Tetragonal SrCaB4C4 from first principles

This crystal was modelled from SrB2C2 (I4/mcm; itself a constructed crystal) by replacing 50% of the Sr by Ca in an ordered pattern, then rearranging the Ca and Sr atoms into a pattern of space group P4/nbm.

Method
HSE06: hybrid DFT (VASP), gave the structure
r2SCAN: meta-GGA DFT (VASP), relaxed for itself

Computing times, on virtual CPUs of a shared AMD EPYC server
Method | k-points | One run
HSE06 (VASP) | 3×3×2 | 7.8 min on 8 CPUs
r2SCAN (VASP) | 4×4×3 | 2.7 min on 1 CPU
LAK (VASP) | 4×4×3 | 5.7 min on 1 CPU
MVS (VASP) | 4×4×3 | 2.3 min on 1 CPU
HSE12 (VASP) | 2×2×2 | 2.7 min on 6 CPUs
One run is the wall time to compute the 20-atom cell from scratch, at fixed geometry with those k-points, plus any analysis of its bands, orbitals and charges, which differs between methods. Semilocal runs correct the energies, forces and stresses of HSE06 (VASP) for a coarse k-mesh, and a single run's time leaves them out.

The formation energy's elemental references include diamond-cubic C. The HSE06 k-mesh is coarse, which can put its gap about 0.05 eV off.

Properties
Method | Band gap (eV) | Formation energy (eV/atom) | Volume per atom (Å³)
HSE06 | 0.94 | −0.352 | 11.21
r2SCAN | 0.63 | −0.450 | 11.24

In HSE06 the gap is indirect. PBEsol in the program GPAW disagrees on the band gap, giving 0.35 eV. LDA in the program Quantum ESPRESSO disagrees on the band gap, giving 0.36 eV. GLLB-SC in the program GPAW has no result, as it failed a test of convergence.

Stability
At 0 K, PBEsol in the program GPAW finds no imaginary vibration at the zone centre.

Structure
The crystal is tetragonal (P4/nbm). Its primitive cell in extended XYZ format, in Å:
20
Lattice="-5.3613 0 0 0 -5.3613 0 0 0 7.7984" pbc="T T T"
B -4.614 -1.934 0.104
B -1.934 -4.614 3.795
B -3.428 -0.747 3.795
B -0.747 -3.428 0.104
B -3.428 -4.614 0.104
B -0.747 -1.934 3.795
B -4.614 -3.428 3.795
B -1.934 -0.747 0.104
C -0.851 -3.532 3.799
C -3.532 -0.851 0.1
C -1.83 -4.51 0.1
C -4.51 -1.83 3.799
C -4.51 -3.532 0.1
C -1.83 -0.851 3.799
C -3.532 -4.51 3.799
C -0.851 -1.83 0.1
Ca 0 0 1.95
Ca -2.681 -2.681 1.95
Sr -2.681 -2.681 5.849
Sr 0 0 5.849